Relaxed surfaces of Zn3WO6 (I-42m)

Miller indices refer to the conventional cell with roughly a = 4.6 Å, c = 21.4 Å. A slab's termination, or an adsorbate's site, needn't be the most stable one. Unless it was free, the lattice is the bulk crystal's, which may come from another functional.

A (110) slab (48 O, 8 W and 24 Zn atoms), relaxed in r2SCAN+rVV10:
80
Lattice="6.5552 0 0 -3.2776 10.7285 0 0 0 27.8503" pbc="T T F"
O -0.124 3.509 7.302
O -0.075 6.236 7.511
O -1.014 9.716 7.775
Zn -0.549 7.961 7.887
Zn -0.07 1.869 8.304
W -0.173 4.773 8.553
O 4.495 4.966 8.72
Zn 3.311 0.242 8.767
O 1.796 4.913 8.803
O 1.861 7.538 9.012
Zn -2.447 10.09 9.039
O 4.975 1 9.051
O 1.545 1.203 9.115
O -2.117 7.527 9.067
W 3.084 6.197 9.282
O -0.144 3.33 9.976
O -0.12 5.983 10.376
Zn 4.834 2.266 10.573
Zn 1.57 8.711 10.554
O -0.101 9.665 10.59
Zn 1.494 2.435 10.663
O 3.324 9.536 10.71
Zn -1.601 8.386 10.796
O 3.215 3.283 10.981
O 3.187 6.057 11.016
Zn 3.195 0.029 12.22
Zn 6.519 0.016 12.241
O 4.884 1.105 12.217
O 1.551 1.161 12.242
O 1.376 4.726 12.246
W 0.039 6.128 12.164
O 1.277 7.512 12.21
O 5.075 4.704 12.26
O -1.357 7.415 12.41
W 3.283 4.501 12.46
O 3.238 3.141 13.696
O 3.227 5.877 13.756
Zn 4.882 2.055 13.899
Zn 1.595 8.536 13.875
O -0.044 9.671 13.931
O 3.233 9.671 13.919
Zn 1.604 2.055 13.951
Zn -1.682 8.536 13.975
O -0.05 5.877 14.095
O -0.04 3.141 14.154
W 0.006 4.501 15.39
O 1.921 7.415 15.44
Zn 3.242 0.016 15.609
Zn 6.473 0.029 15.63
O 1.606 1.105 15.634
O 4.829 1.161 15.608
O 1.797 4.704 15.59
O 4.653 4.726 15.605
O -2.001 7.512 15.64
W 3.317 6.128 15.687
O -0.09 6.057 16.834
O -0.062 3.283 16.869
Zn 1.677 8.386 17.054
O 0.046 9.536 17.14
Zn 4.772 2.435 17.187
Zn 1.556 2.266 17.277
Zn -1.707 8.711 17.297
O 3.177 9.665 17.261
O 3.158 5.983 17.475
O 3.133 3.33 17.874
W -0.193 6.197 18.568
O 4.822 1.203 18.735
O 1.697 1 18.799
O -1.416 7.538 18.838
O 1.16 7.527 18.783
Zn 0.83 10.09 18.811
O -1.481 4.913 19.047
Zn 0.033 0.242 19.083
O 1.217 4.966 19.13
W 3.104 4.773 19.298
Zn 3.208 1.869 19.546
Zn 2.729 7.961 19.963
O 2.263 9.716 20.075
O 3.203 6.236 20.339
O 3.153 3.509 20.548

A (112) slab (48 O, 8 W and 24 Zn atoms), relaxed in r2SCAN+rVV10 with the first 28 atoms held:
80
Lattice="6.5552 0 0 0 11.218 0 0 0 26.9572" pbc="T T F"
Zn 1.639 6.725 11.447
Zn 4.916 6.725 11.447
W 0 2.431 11.849
O 0 7.772 11.783
O 3.278 7.781 11.753
O 1.835 2.654 11.917
O 4.72 2.654 11.917
W 3.278 3.999 12.328
O 0 0.766 12.735
O 1.944 5.275 12.718
O 4.611 5.275 12.718
Zn 1.639 10.923 12.73
Zn 4.916 10.923 12.73
O 3.278 0.587 13.318
O 0 3.354 13.639
Zn 0 8.345 13.656
Zn 3.278 8.345 13.656
O 3.278 3.239 14.015
O 1.623 9.393 13.976
O 4.932 9.393 13.976
Zn 1.639 5.767 14.581
Zn 4.916 5.767 14.581
O 0 6.824 14.888
O 3.278 6.814 14.918
W 3.278 1.473 14.983
O 1.443 1.697 15.052
O 5.113 1.697 15.052
W 0 3.042 15.462
O 3.278 5.053 7.6
O 0 5.891 7.592
Zn 3.278 10.186 7.739
Zn 0 10.26 7.719
O 1.65 11.042 7.756
O 4.905 11.042 7.756
Zn 1.568 7.391 8.391
Zn 4.987 7.391 8.391
O 3.278 8.356 8.508
O 1.383 3.547 8.583
O 5.172 3.547 8.583
O 0 8.553 8.651
W 3.278 3.77 8.774
O 3.278 1.853 9.118
W 0 4.81 9.058
Zn 1.668 0.792 9.46
Zn 4.887 0.792 9.46
O 1.377 6.031 9.717
O 5.178 6.031 9.717
O 0 1.49 10.199
O 3.278 4.432 10.467
Zn 0 9.342 10.534
Zn 3.278 9.26 10.463
O 1.694 10.376 10.797
O 4.861 10.376 10.797
O 0 4.111 10.864
Zn 1.683 9.898 15.84
Zn 4.872 9.898 15.84
O 1.317 4.263 15.865
O 5.239 4.263 15.865
O 3.278 11.067 15.941
O 0 10.859 16.461
O 3.278 2.464 16.76
Zn 0 7.364 16.851
Zn 3.278 7.366 16.868
O 1.643 8.47 17.103
O 4.913 8.47 17.103
O 0 2.183 17.204
O 3.278 5.758 17.823
Zn 1.603 4.956 17.938
Zn 4.953 4.956 17.938
W 0 0.491 18.058
O 0 5.901 18.069
W 3.278 2.221 18.501
O 1.767 0.73 18.599
O 4.788 0.73 18.599
O 1.963 3.285 18.997
O 4.592 3.285 18.997
Zn 1.761 9.221 18.958
Zn 4.794 9.221 18.958
O 0 10.062 19.043
O 3.278 9.092 19.888

A (103) slab (72 O, 12 W and 36 Zn atoms), relaxed in r2SCAN+rVV10 with the first 42 atoms held:
120
Lattice="9.2704 0 0 -2.3176 12.7845 0 0 0 26.4093" pbc="T T F"
Zn 2.318 10.264 11.26
Zn 6.953 10.264 11.26
O 1.02 4.439 11.462
O 5.655 4.439 11.462
O -1.148 8.708 11.646
O 3.488 8.708 11.646
Zn 2.318 7.161 12.011
Zn 6.953 7.161 12.011
O 3.692 0.686 12.214
O 8.327 0.686 12.214
Zn 0 12.106 12.454
Zn 4.635 12.106 12.454
O 3.261 5.561 12.612
O 7.896 5.561 12.612
W 2.318 3.929 12.678
W 6.953 3.929 12.678
O 1.298 2.195 12.769
O 5.933 2.195 12.769
O 1.148 10.546 12.837
O 5.783 10.546 12.837
Zn 0 9.003 13.205
Zn 4.635 9.003 13.205
O 3.615 3.027 13.64
O 8.25 3.027 13.64
O 1.148 7.46 13.572
O 5.783 7.46 13.572
W 0 1.293 13.731
W 4.635 1.293 13.731
O -1.375 12.445 13.797
O 3.261 12.445 13.797
Zn 0 5.901 13.956
Zn 4.635 5.901 13.956
O 1.375 4.536 14.195
O 6.01 4.536 14.195
Zn 2.318 10.845 14.399
Zn 6.953 10.845 14.399
O -1.148 9.298 14.763
O 3.488 9.298 14.763
O 3.338 0.783 14.947
O 7.973 0.783 14.947
Zn 2.318 7.743 15.15
Zn 6.953 7.743 15.15
O 1.612 6.67 7.262
O 6.27 6.745 7.322
Zn 5.941 11.808 7.573
O -1.576 11.138 7.699
O 4.131 11.096 7.698
O 8.431 3.125 8.316
O 3.718 3.199 8.308
Zn 7.093 9.498 8.341
Zn 2.754 9.939 8.257
O 3.313 8.111 8.668
Zn 2.532 1.837 8.841
W 2.295 6.477 8.818
O -1.232 7.971 8.773
O 6.107 4.61 8.911
O 1.483 4.67 8.935
W 6.908 6.362 8.874
O 3.341 0.18 8.976
Zn -0.152 11.493 9.047
O 8.034 0.236 9.141
Zn 7.205 1.955 9.198
O 3.822 5.612 9.415
O -0.82 5.54 9.46
O 1.241 10.046 9.52
Zn 4.571 11.468 9.565
W 0.059 3.799 9.724
W 4.613 3.809 9.737
O 5.775 9.894 9.767
O 1 2.13 9.894
O 5.5 2.127 9.911
Zn 4.589 8.38 10.075
Zn 0.055 8.549 10.076
O 5.968 7.037 10.309
O 1.347 7.104 10.282
Zn 4.516 0.516 10.438
Zn 0.132 0.522 10.542
O -1.09 11.727 10.844
O 7.997 3.326 10.983
O 3.346 3.395 11.009
O 3.405 11.832 10.972
O 5.658 1.842 15.398
O 1.042 1.895 15.425
O 8.123 6.22 15.496
O 3.531 6.257 15.573
Zn 2.471 4.636 15.782
Zn 6.923 4.729 15.932
O 1.325 10.924 16.109
O 5.942 10.959 16.086
Zn 4.635 9.534 16.338
Zn -0.043 9.534 16.358
O 3.29 3.079 16.536
O 7.823 3.096 16.472
W 2.344 1.385 16.682
W 6.933 1.399 16.674
O 1.16 8.035 16.69
O 5.853 8.075 16.808
O -0.838 12.459 16.947
O 3.812 12.416 16.957
Zn -0.186 6.526 17.134
O 1.035 4.901 17.247
Zn 0.201 3.156 17.278
Zn 4.65 6.58 17.26
O 5.692 5.03 17.356
O 3.806 0.57 17.508
O 8.437 0.627 17.475
Zn 4.89 3.373 17.469
W 6.871 11.59 17.548
W 2.257 11.577 17.553
O -1.327 10.023 17.69
O 3.368 9.987 17.703
O 6.054 2.031 18.104
O 1.497 2.074 18.12
Zn 2.362 8.461 18.148
Zn 7.257 8.239 18.18
Zn 2.07 5.728 18.458
O 3.343 6.942 18.741
O -0.728 7.116 18.794
O 1.546 11.217 19.076
O 6.126 11.314 19.063

A (001) slab (12 O, 2 W and 6 Zn atoms), relaxed in r2SCAN+rVV10:
20
Lattice="4.6352 0 0 0 4.6352 0 0 0 24.2964" pbc="T T F"
O 1.006 1.006 6.758
O 3.629 3.629 6.758
W 0 0 7.702
O 3.598 1.037 8.901
O 1.037 3.598 8.901
Zn 2.318 0 9.951
Zn 0 2.318 9.951
O 1.166 1.166 11.052
O 3.469 3.469 11.052
Zn 0 0 12.148
Zn 2.318 2.318 12.148
O 3.469 1.166 13.244
O 1.166 3.469 13.244
Zn 2.318 0 14.346
Zn 0 2.318 14.346
O 1.037 1.037 15.395
O 3.598 3.598 15.395
W 0 0 16.594
O 3.629 1.006 17.538
O 1.006 3.629 17.538

A (103) slab (72 O, 12 W and 36 Zn atoms), relaxed in r2SCAN+rVV10 with the first 42 atoms held:
120
Lattice="4.6352 0 0 0 25.5689 0 0 0 26.4093" pbc="T T F"
Zn 2.318 10.264 11.26
Zn 0 23.048 11.26
O 1.02 4.439 11.462
O 3.338 17.223 11.462
O 3.488 8.708 11.646
O 1.17 21.493 11.646
Zn 2.318 7.161 12.011
Zn 0 19.945 12.011
O 3.692 0.686 12.214
O 1.375 13.471 12.214
Zn 0 12.106 12.454
Zn 2.318 24.89 12.454
O 3.261 5.561 12.612
O 0.943 18.346 12.612
W 2.318 3.929 12.678
W 0 16.714 12.678
O 1.298 2.195 12.769
O 1.148 10.546 12.837
O 3.615 14.979 12.769
O 3.465 23.331 12.837
Zn 0 9.003 13.205
Zn 2.318 21.788 13.205
O 3.615 3.027 13.64
O 1.148 7.46 13.572
O 1.298 15.812 13.64
O 3.465 20.244 13.572
W 0 1.293 13.731
W 2.318 14.077 13.731
O 3.261 12.445 13.797
O 0.943 25.229 13.797
Zn 0 5.901 13.956
Zn 2.318 18.685 13.956
O 1.375 4.536 14.195
O 3.692 17.32 14.195
Zn 2.318 10.845 14.399
Zn 0 23.63 14.399
O 3.488 9.298 14.763
O 1.17 22.083 14.763
O 3.338 0.783 14.947
O 1.02 13.568 14.947
Zn 2.318 7.743 15.15
Zn 0 20.527 15.15
O 4.07 19.526 7.243
O 1.264 6.798 7.446
O 3.797 10.784 7.587
O 1.121 23.985 7.705
Zn 4.59 25.291 8.026
O 3.785 3.243 8.282
Zn 2.358 10.015 8.255
O 1.415 15.97 8.326
Zn 0.236 22.366 8.268
O 3.264 8.019 8.691
O 1.116 20.817 8.681
W 4.611 19.119 8.822
O 1.475 4.647 8.894
W 2.179 6.571 8.87
Zn 0.24 14.596 8.925
O 3.808 17.43 8.899
O 3.304 0.346 9.104
Zn 4.579 11.543 9.069
O 1.115 13.003 9.136
Zn 2.597 2.172 9.316
Zn 2.281 24.227 9.311
O 1.554 18.386 9.412
O 3.724 5.596 9.569
O 3.505 22.778 9.621
W 4.625 3.976 9.696
O 1.179 9.961 9.708
O 0.848 2.142 9.842
W 2.328 16.547 9.751
O 3.279 14.932 9.88
Zn 4.544 8.592 10
Zn 2.32 21.173 10.092
O 1.242 7.106 10.342
O 3.728 19.886 10.266
Zn 2.393 13.24 10.503
Zn 0.121 0.646 10.661
O 3.55 11.732 10.876
O 1.171 24.585 10.864
O 3.326 3.308 11.007
O 1.047 16.151 10.996
O 1.009 1.914 15.402
O 3.364 14.64 15.413
O 3.488 6.206 15.545
O 1.232 19.059 15.533
Zn 2.438 4.576 15.749
Zn 0.076 17.551 15.906
O 1.41 10.905 16.143
O 3.56 23.685 16.067
Zn 0.003 9.618 16.318
Zn 2.226 22.199 16.409
O 0.962 15.859 16.53
O 3.166 3.08 16.567
W 2.308 1.246 16.713
W 0.01 14.244 16.658
O 3.497 20.83 16.702
O 1.188 8.013 16.788
O 1.407 25.195 16.84
O 3.872 12.405 16.997
Zn 0.279 3.05 17.093
Zn 4.599 6.564 17.098
O 0.987 4.876 17.305
O 3.433 17.788 17.273
Zn 2.262 19.248 17.34
O 3.793 0.575 17.516
O 1.491 13.361 17.51
Zn 2.557 16.195 17.485
W 4.496 24.22 17.54
W 2.294 11.672 17.587
O 3.434 9.974 17.728
O 0.946 22.772 17.719
O 1.468 1.979 18.127
Zn 2.554 8.425 18.142
O 3.733 14.821 18.083
Zn 0.041 20.776 18.155
Zn 2.273 5.5 18.383
O 3.439 6.805 18.704
O 1.479 20.007 18.823
O 3.582 23.993 18.964
O 1.752 11.265 19.166

A (001) slab (24 O, 4 W and 12 Zn atoms), relaxed in r2SCAN+rVV10 with the first 22 atoms held:
40
Lattice="4.6352 0 0 0 4.6352 0 0 0 35.0249" pbc="T T F"
Zn 0 0 12.148
Zn 2.318 2.318 12.148
O 3.465 1.17 13.243
O 1.17 3.465 13.243
Zn 2.318 0 14.343
Zn 0 2.318 14.343
O 0.943 0.943 15.359
O 3.692 3.692 15.359
W 0 0 16.692
O 3.338 1.298 16.926
O 1.298 3.338 16.926
O 1.02 1.02 18.099
O 3.615 3.615 18.099
W 2.318 2.318 18.333
O 3.261 1.375 19.666
O 1.375 3.261 19.666
Zn 2.318 0 20.681
Zn 0 2.318 20.681
O 1.148 1.148 21.782
O 3.488 3.488 21.782
Zn 0 0 22.877
Zn 2.318 2.318 22.877
O 1.006 1.006 6.758
O 3.629 3.629 6.758
W 0 0 7.702
O 3.598 1.037 8.901
O 1.037 3.598 8.901
Zn 2.318 0 9.951
Zn 0 2.318 9.951
O 1.166 1.166 11.052
O 3.469 3.469 11.052
O 3.483 1.152 23.973
O 1.152 3.483 23.973
Zn 2.318 0 25.074
Zn 0 2.318 25.074
O 1.28 1.28 26.123
O 3.355 3.355 26.123
W 2.318 2.318 27.323
O 3.324 1.311 28.267
O 1.311 3.324 28.267
